Relaxed structures: Fm-3m GeTe(100) on R-3m SrNiF6(11-20)

3 cells of GeTe(100) on 2 of SrNiF6(11-20), with [001] along [1-102]; the film is strained by +4.7% and −3.3% in the plane and +0.1% along its normal. The learned potential PET-MAD placed the film on the substrate, for up to three pairs of terminations. DFT then relaxed up to 6 Å on each side of the interface, with the rest of the substrate held and the rest of the film rigid, and the same atoms of each slab alone.

The interface (72 F, 24 Ge, 12 Ni, 12 Sr and 24 Te atoms), relaxed in r2SCAN+rVV10:
144
Lattice="-1.4806 5.8058 0 -9.246 0 0 0 0 57.6" pbc="T T F"
F -5.859 0.705 6.922
F -1.236 0.705 6.922
F -9.523 5.128 6.939
F -4.9 5.128 6.939
Ni -6.937 0.008 8.126
Ni -2.314 0.008 8.126
F -7.752 1.595 8.122
F -3.129 1.595 8.122
F -7.602 4.227 8.095
F -2.979 4.227 8.095
Sr -5.367 2.912 8.329
Sr -0.744 2.912 8.329
F -5.825 0.639 9.391
F -1.202 0.639 9.391
F -9.503 5.171 9.407
F -4.88 5.171 9.407
F -8.801 2.3 10.545
F -4.178 2.3 10.545
F -6.566 3.526 10.537
F -1.943 3.526 10.537
Sr -4.629 0.003 11.734
Sr -0.006 0.003 11.734
F -6.929 1.299 11.759
F -2.306 1.299 11.759
Ni -7.677 2.907 11.776
Ni -3.054 2.907 11.776
F -8.422 4.515 11.773
F -3.8 4.515 11.773
F -8.809 2.296 12.996
F -4.186 2.296 12.996
F -6.541 3.51 12.996
F -1.918 3.51 12.996
F -5.8 0.607 14.063
F -1.177 0.607 14.063
F -9.549 5.199 14.063
F -4.926 5.199 14.063
Ni -6.934 0 15.29
Ni -2.311 0 15.29
F -7.67 1.619 15.29
F -3.047 1.619 15.29
Sr -5.363 2.903 15.29
Sr -0.74 2.903 15.29
F -7.68 4.187 15.29
F -3.057 4.187 15.29
F -5.8 0.607 16.517
F -1.177 0.607 16.517
F -9.549 5.199 16.517
F -4.926 5.199 16.517
F -8.809 2.296 17.584
F -4.186 2.296 17.584
F -6.541 3.51 17.584
F -1.918 3.51 17.584
Sr -4.623 0 18.811
Sr 0 0 18.811
F -6.939 1.284 18.811
F -2.316 1.284 18.811
Ni -7.675 2.903 18.811
Ni -3.052 2.903 18.811
F -8.41 4.521 18.811
F -3.787 4.521 18.811
F -8.809 2.296 20.038
F -4.186 2.296 20.038
F -6.541 3.51 20.038
F -1.918 3.51 20.038
F -5.8 0.607 21.105
F -1.177 0.607 21.105
F -9.549 5.199 21.105
F -4.926 5.199 21.105
Ni -6.936 0.019 22.328
Ni -2.311 0.005 22.33
F -7.71 1.621 22.324
Sr -5.332 2.918 22.261
F -3.031 4.207 22.35
F -3.067 1.614 22.359
Sr -9.965 2.904 22.388
F -7.626 4.223 22.411
F -5.853 0.727 23.568
F -1.204 0.66 23.587
F -9.507 5.185 23.592
F -4.936 5.17 23.551
F -4.338 2.496 24.668
F -8.876 2.285 24.846
F -1.892 3.634 24.755
F -6.555 3.724 25.459
Sr -9.162 0.07 25.615
Sr -4.592 0.255 25.551
Ni -3.127 3.157 25.964
F -3.758 4.827 25.984
F -2.447 1.524 26.153
F -6.925 1.351 26.349
Ni -7.823 2.91 26.385
F -8.699 4.452 26.575
F -4.264 2.772 27.464
F -2.07 3.837 27.608
F -8.987 2.01 27.662
F -6.505 5.687 27.924
Ge -3.338 3.525 28.989
Ge -8.941 1.947 29.607
Te -2.389 1.009 29.723
Ge -6.729 5.688 29.719
Te -6.195 2.94 29.781
Te -9.477 5.118 29.77
Ge -2.448 1.157 32.489
Ge -6.08 3.034 32.522
Ge -9.617 5.062 32.519
Te -8.764 2.395 32.848
Te -3.045 4.343 32.803
Te -5.142 0.456 32.878
Ge -5.124 0.549 35.771
Te -2.289 1.516 35.771
Ge -8.7 2.484 35.771
Te -5.865 3.452 35.771
Ge -3.029 4.419 35.771
Te -9.44 5.387 35.771
Te -5.124 0.549 38.746
Ge -2.289 1.516 38.746
Te -8.7 2.484 38.746
Ge -5.865 3.452 38.746
Te -3.029 4.419 38.746
Ge -9.44 5.387 38.746
Ge -5.124 0.549 41.721
Te -2.289 1.516 41.721
Ge -8.7 2.484 41.721
Te -5.865 3.452 41.721
Ge -3.029 4.419 41.721
Te -9.44 5.387 41.721
Te -5.124 0.549 44.696
Ge -2.289 1.516 44.696
Te -8.7 2.484 44.696
Ge -5.865 3.452 44.696
Te -3.029 4.419 44.696
Ge -9.44 5.387 44.696
Te -2.356 1.398 47.734
Te -5.931 3.333 47.734
Te -9.507 5.268 47.734
Ge -5.07 0.656 47.832
Ge -8.645 2.591 47.832
Ge -2.975 4.526 47.832
Ge -2.208 1.673 50.516
Ge -5.783 3.608 50.516
Ge -9.359 5.544 50.516
Te -5.21 0.398 50.675
Te -8.786 2.333 50.675
Te -3.115 4.269 50.675

The strained slab of Fm-3m GeTe(100) alone (24 Ge and 24 Te atoms), relaxed in r2SCAN+rVV10:
48
Lattice="-1.4806 5.8058 0 -9.246 0 0 0 0 34.56" pbc="T T F"
Te -2.259 1.539 6.823
Te -5.834 3.474 6.824
Te -9.41 5.41 6.824
Ge -5.239 0.274 6.999
Ge -8.815 2.21 6.998
Ge -3.144 4.145 6.998
Ge -2.381 1.296 9.657
Ge -5.956 3.23 9.658
Ge -9.532 5.166 9.657
Te -5.095 0.559 9.769
Te -8.671 2.495 9.768
Te -3 4.43 9.768
Ge -5.142 0.473 12.821
Te -2.307 1.441 12.821
Ge -8.718 2.408 12.821
Te -5.883 3.376 12.821
Ge -3.047 4.344 12.821
Te -9.458 5.311 12.821
Te -5.142 0.473 15.796
Ge -2.307 1.441 15.796
Te -8.718 2.408 15.796
Ge -5.883 3.376 15.796
Te -3.047 4.344 15.796
Ge -9.458 5.311 15.796
Ge -5.142 0.473 18.771
Te -2.307 1.441 18.771
Ge -8.718 2.408 18.771
Te -5.883 3.376 18.771
Ge -3.047 4.344 18.771
Te -9.458 5.311 18.771
Te -5.142 0.473 21.746
Ge -2.307 1.441 21.746
Te -8.718 2.408 21.746
Ge -5.883 3.376 21.746
Te -3.047 4.344 21.746
Ge -9.458 5.311 21.746
Te -2.374 1.322 24.784
Te -5.949 3.257 24.784
Te -9.525 5.192 24.784
Ge -5.088 0.58 24.882
Ge -8.663 2.515 24.882
Ge -2.993 4.45 24.882
Ge -2.226 1.597 27.566
Ge -5.801 3.533 27.566
Ge -9.377 5.468 27.566
Te -5.228 0.322 27.725
Te -8.804 2.258 27.725
Te -3.133 4.193 27.725
